Relaxed surfaces of Sc6MoO12 (R-3)

Miller indices refer to the conventional cell with roughly a = 9.3 Å, c = 8.8 Å. A slab's termination, or an adsorbate's site, needn't be the most stable one. Unless it was free, the lattice is the bulk crystal's, which may come from another functional.

A (0001) slab (3 Mo, 36 O and 18 Sc atoms), relaxed in r2SCAN:
57
Lattice="9.2285 0 0 4.6142 7.9921 0 0 0 22.8182" pbc="T T F"
O 1.623 0.299 7.527
O 8.158 1.256 7.527
O 4.062 6.437 7.527
O 10.339 3.859 7.94
O 7.401 5.101 7.94
O 9.946 7.024 7.94
Mo 0 0 8.288
Sc 8.406 3.357 8.365
Sc 11.347 5.601 8.365
Sc 7.933 7.026 8.365
Sc 5.996 0.828 8.806
Sc 2.334 2.385 8.806
Sc 5.513 4.778 8.806
O 3.85 0.999 8.969
O 6.438 2.835 8.969
O 3.554 4.158 8.969
O 9.771 1.567 9.567
O 5.7 6.739 9.567
O 12.215 7.679 9.567
O 8.481 3.917 10.365
O 10.824 5.387 10.365
O 8.38 6.68 10.365
O 5.748 1.095 10.863
O 2.689 2.467 10.863
O 5.406 4.43 10.863
Sc 3.785 0.727 11.183
Sc 6.707 2.915 11.183
Sc 3.351 4.351 11.183
Mo 9.228 5.328 11.409
Sc 10.058 1.937 11.636
Sc 5.877 6.305 11.636
Sc 11.75 7.741 11.636
O 1.926 0.197 11.955
O 8.095 1.569 11.955
O 3.822 6.226 11.955
O 10.077 3.976 12.453
O 7.633 5.27 12.453
O 9.976 6.739 12.453
O 4.071 1.097 13.251
O 6.242 2.977 13.251
O 3.529 3.918 13.251
O 9.992 1.665 13.85
O 5.674 6.498 13.85
O 12.019 7.821 13.85
Sc 2.281 0.279 14.012
Sc 7.847 1.836 14.012
Sc 3.715 5.878 14.012
Mo 4.614 2.664 14.53
Sc 10.524 3.63 14.453
Sc 7.11 5.055 14.453
Sc 10.051 7.299 14.453
O 8.511 3.632 14.878
O 11.056 5.555 14.878
O 8.118 6.797 14.878
O 5.685 1.408 15.291
O 2.991 2.365 15.291
O 5.167 4.22 15.291

A (0001) slab with CO added as an adsorbate (1 C, 3 Mo, 37 O and 18 Sc atoms), relaxed in r2SCAN with the first 35 atoms held:
59
Lattice="9.2285 0 0 4.6142 7.9921 0 0 0 22.8182" pbc="T T F"
O 1.623 0.299 6.277
O 8.158 1.256 6.277
O 4.062 6.437 6.277
O 10.339 3.859 6.69
O 7.401 5.101 6.69
O 9.946 7.024 6.69
Mo 0 0 7.038
Sc 8.406 3.357 7.115
Sc 11.347 5.601 7.115
Sc 7.933 7.026 7.115
Sc 5.996 0.828 7.556
Sc 2.334 2.385 7.556
Sc 5.513 4.778 7.556
O 3.85 0.999 7.719
O 6.438 2.835 7.719
O 3.554 4.158 7.719
O 9.771 1.567 8.317
O 5.7 6.739 8.317
O 12.215 7.679 8.317
O 8.481 3.917 9.115
O 10.824 5.387 9.115
O 8.38 6.68 9.115
O 5.748 1.095 9.613
O 2.689 2.467 9.613
O 5.406 4.43 9.613
Sc 3.785 0.727 9.933
Sc 6.707 2.915 9.933
Sc 3.351 4.351 9.933
Mo 9.228 5.328 10.159
Sc 10.058 1.937 10.386
Sc 5.877 6.305 10.386
Sc 11.75 7.741 10.386
O 1.926 0.197 10.705
O 8.095 1.569 10.705
O 3.822 6.226 10.705
O 10.092 3.973 11.2
O 7.641 5.263 11.204
O 9.971 6.743 11.195
O 4.07 1.076 12.015
O 6.245 2.98 12.001
O 3.561 3.923 12.024
O 9.992 1.66 12.605
O 5.683 6.483 12.582
O 12.004 7.828 12.589
Sc 2.271 0.268 12.758
Sc 7.841 1.838 12.761
Sc 3.703 5.925 12.792
Sc 10.52 3.631 13.2
Sc 7.114 5.047 13.203
Sc 10.017 7.33 13.182
Mo 4.616 2.678 13.288
O 8.513 3.626 13.632
O 11.019 5.561 13.615
O 8.104 6.796 13.643
O 5.684 1.397 14.033
O 2.997 2.386 14.057
O 5.23 4.184 14.09
C 3.931 6.417 15.303
O 3.884 6.437 16.426

A (0001) slab with H2O added as an adsorbate (2 H, 3 Mo, 37 O and 18 Sc atoms), relaxed in r2SCAN with the first 35 atoms held:
60
Lattice="9.2285 0 0 4.6142 7.9921 0 0 0 22.8182" pbc="T T F"
O 1.623 0.299 6.277
O 8.158 1.256 6.277
O 4.062 6.437 6.277
O 10.339 3.859 6.69
O 7.401 5.101 6.69
O 9.946 7.024 6.69
Mo 0 0 7.038
Sc 8.406 3.357 7.115
Sc 11.347 5.601 7.115
Sc 7.933 7.026 7.115
Sc 5.996 0.828 7.556
Sc 2.334 2.385 7.556
Sc 5.513 4.778 7.556
O 3.85 0.999 7.719
O 6.438 2.835 7.719
O 3.554 4.158 7.719
O 9.771 1.567 8.317
O 5.7 6.739 8.317
O 12.215 7.679 8.317
O 8.481 3.917 9.115
O 10.824 5.387 9.115
O 8.38 6.68 9.115
O 5.748 1.095 9.613
O 2.689 2.467 9.613
O 5.406 4.43 9.613
Sc 3.785 0.727 9.933
Sc 6.707 2.915 9.933
Sc 3.351 4.351 9.933
Mo 9.228 5.328 10.159
Sc 10.058 1.937 10.386
Sc 5.877 6.305 10.386
Sc 11.75 7.741 10.386
O 1.926 0.197 10.705
O 8.095 1.569 10.705
O 3.822 6.226 10.705
O 10.094 3.983 11.189
O 7.619 5.242 11.193
O 9.959 6.737 11.201
O 4.066 1.099 12.002
O 3.529 3.942 12.032
O 6.237 2.923 12.057
O 10.019 1.685 12.571
O 5.666 6.49 12.607
O 11.983 7.832 12.575
Sc 2.284 0.281 12.765
Sc 7.945 1.814 12.8
Sc 3.702 5.923 12.758
Sc 10.594 3.659 13.176
Sc 7.114 5.042 13.196
Sc 10.028 7.294 13.203
Mo 4.62 2.649 13.301
O 8.564 3.684 13.628
O 11.066 5.577 13.647
O 8.104 6.789 13.621
O 2.963 2.389 14.032
O 5.221 4.156 14.102
O 5.525 1.313 14.151
O 8.036 1.386 15.069
H 7.069 1.326 15.196
H 8.272 2.291 15.324

A (0001) slab (3 Mo, 36 O and 18 Sc atoms), relaxed in HSE06+D4 with the first 35 atoms held:
57
Lattice="9.2285 0 0 4.6142 7.9921 0 0 0 22.8182" pbc="T T F"
O 1.623 0.299 6.277
O 8.158 1.256 6.277
O 4.062 6.437 6.277
O 10.339 3.859 6.69
O 7.401 5.101 6.69
O 9.946 7.024 6.69
Mo 0 0 7.038
Sc 8.406 3.357 7.115
Sc 11.347 5.601 7.115
Sc 7.933 7.026 7.115
Sc 5.996 0.828 7.556
Sc 2.334 2.385 7.556
Sc 5.513 4.778 7.556
O 3.85 0.999 7.719
O 6.438 2.835 7.719
O 3.554 4.158 7.719
O 9.771 1.567 8.317
O 5.7 6.739 8.317
O 12.215 7.679 8.317
O 8.481 3.917 9.115
O 10.824 5.387 9.115
O 8.38 6.68 9.115
O 5.748 1.095 9.613
O 2.689 2.467 9.613
O 5.406 4.43 9.613
Sc 3.785 0.727 9.933
Sc 6.707 2.915 9.933
Sc 3.351 4.351 9.933
Mo 9.228 5.328 10.159
Sc 10.058 1.937 10.386
Sc 5.877 6.305 10.386
Sc 11.75 7.741 10.386
O 1.926 0.197 10.705
O 8.095 1.569 10.705
O 3.822 6.226 10.705
O 10.066 3.982 11.183
O 7.644 5.276 11.183
O 9.975 6.727 11.183
O 4.063 1.097 11.985
O 6.247 2.97 11.985
O 3.532 3.925 11.985
O 10.005 1.673 12.579
O 5.675 6.483 12.579
O 12.006 7.828 12.579
Sc 2.28 0.269 12.732
Sc 7.855 1.84 12.732
Sc 3.708 5.883 12.732
Sc 10.528 3.64 13.168
Sc 7.117 5.047 13.168
Sc 10.04 7.297 13.168
Mo 4.614 2.664 13.255
O 8.516 3.631 13.589
O 11.054 5.559 13.589
O 8.115 6.794 13.589
O 5.651 1.405 14.008
O 3.005 2.396 14.008
O 5.186 4.191 14.008

A (0001) slab with CO added as an adsorbate (1 C, 3 Mo, 37 O and 18 Sc atoms), relaxed in HSE06+D4 with the first 35 atoms held:
59
Lattice="9.2285 0 0 4.6142 7.9921 0 0 0 22.8182" pbc="T T F"
O 1.623 0.299 6.277
O 8.158 1.256 6.277
O 4.062 6.437 6.277
O 10.339 3.859 6.69
O 7.401 5.101 6.69
O 9.946 7.024 6.69
Mo 0 0 7.038
Sc 8.406 3.357 7.115
Sc 11.347 5.601 7.115
Sc 7.933 7.026 7.115
Sc 5.996 0.828 7.556
Sc 2.334 2.385 7.556
Sc 5.513 4.778 7.556
O 3.85 0.999 7.719
O 6.438 2.835 7.719
O 3.554 4.158 7.719
O 9.771 1.567 8.317
O 5.7 6.739 8.317
O 12.215 7.679 8.317
O 8.481 3.917 9.115
O 10.824 5.387 9.115
O 8.38 6.68 9.115
O 5.748 1.095 9.613
O 2.689 2.467 9.613
O 5.406 4.43 9.613
Sc 3.785 0.727 9.933
Sc 6.707 2.915 9.933
Sc 3.351 4.351 9.933
Mo 9.228 5.328 10.159
Sc 10.058 1.937 10.386
Sc 5.877 6.305 10.386
Sc 11.75 7.741 10.386
O 1.926 0.197 10.705
O 8.095 1.569 10.705
O 3.822 6.226 10.705
O 10.078 3.978 11.181
O 7.652 5.269 11.184
O 9.97 6.73 11.175
O 4.059 1.077 11.998
O 6.251 2.973 11.985
O 3.568 3.928 12
O 10.004 1.666 12.587
O 5.684 6.469 12.561
O 11.992 7.834 12.569
Sc 2.271 0.257 12.727
Sc 7.848 1.84 12.731
Sc 3.697 5.92 12.756
Sc 10.517 3.641 13.169
Sc 7.12 5.04 13.167
Sc 10.012 7.321 13.151
Mo 4.616 2.678 13.262
O 8.514 3.624 13.594
O 11.02 5.562 13.571
O 8.102 6.792 13.603
O 5.649 1.396 14.002
O 3.012 2.425 14.026
O 5.242 4.163 14.05
C 3.993 6.472 15.28
O 4.019 6.569 16.394

A (0001) slab with H2O added as an adsorbate (2 H, 3 Mo, 37 O and 18 Sc atoms), relaxed in HSE06+D4 with the first 35 atoms held:
60
Lattice="9.2285 0 0 4.6142 7.9921 0 0 0 22.8182" pbc="T T F"
O 1.623 0.299 6.277
O 8.158 1.256 6.277
O 4.062 6.437 6.277
O 10.339 3.859 6.69
O 7.401 5.101 6.69
O 9.946 7.024 6.69
Mo 0 0 7.038
Sc 8.406 3.357 7.115
Sc 11.347 5.601 7.115
Sc 7.933 7.026 7.115
Sc 5.996 0.828 7.556
Sc 2.334 2.385 7.556
Sc 5.513 4.778 7.556
O 3.85 0.999 7.719
O 6.438 2.835 7.719
O 3.554 4.158 7.719
O 9.771 1.567 8.317
O 5.7 6.739 8.317
O 12.215 7.679 8.317
O 8.481 3.917 9.115
O 10.824 5.387 9.115
O 8.38 6.68 9.115
O 5.748 1.095 9.613
O 2.689 2.467 9.613
O 5.406 4.43 9.613
Sc 3.785 0.727 9.933
Sc 6.707 2.915 9.933
Sc 3.351 4.351 9.933
Mo 9.228 5.328 10.159
Sc 10.058 1.937 10.386
Sc 5.877 6.305 10.386
Sc 11.75 7.741 10.386
O 1.926 0.197 10.705
O 8.095 1.569 10.705
O 3.822 6.226 10.705
O 10.08 3.989 11.17
O 7.627 5.253 11.176
O 9.954 6.725 11.182
O 4.052 1.102 11.988
O 6.239 2.91 12.032
O 3.53 3.952 12.012
O 10.029 1.694 12.554
O 5.662 6.479 12.588
O 11.97 7.839 12.552
Sc 2.274 0.27 12.735
Sc 3.69 5.929 12.728
Sc 7.942 1.821 12.766
Sc 10.586 3.671 13.146
Sc 7.12 5.042 13.162
Sc 10.014 7.297 13.169
Mo 4.61 2.649 13.273
O 8.565 3.691 13.587
O 11.059 5.585 13.604
O 8.096 6.794 13.585
O 2.975 2.438 14.007
O 5.485 1.318 14.118
O 5.248 4.126 14.058
O 7.973 1.468 15.04
H 7.007 1.4 15.156
H 8.198 2.389 15.235
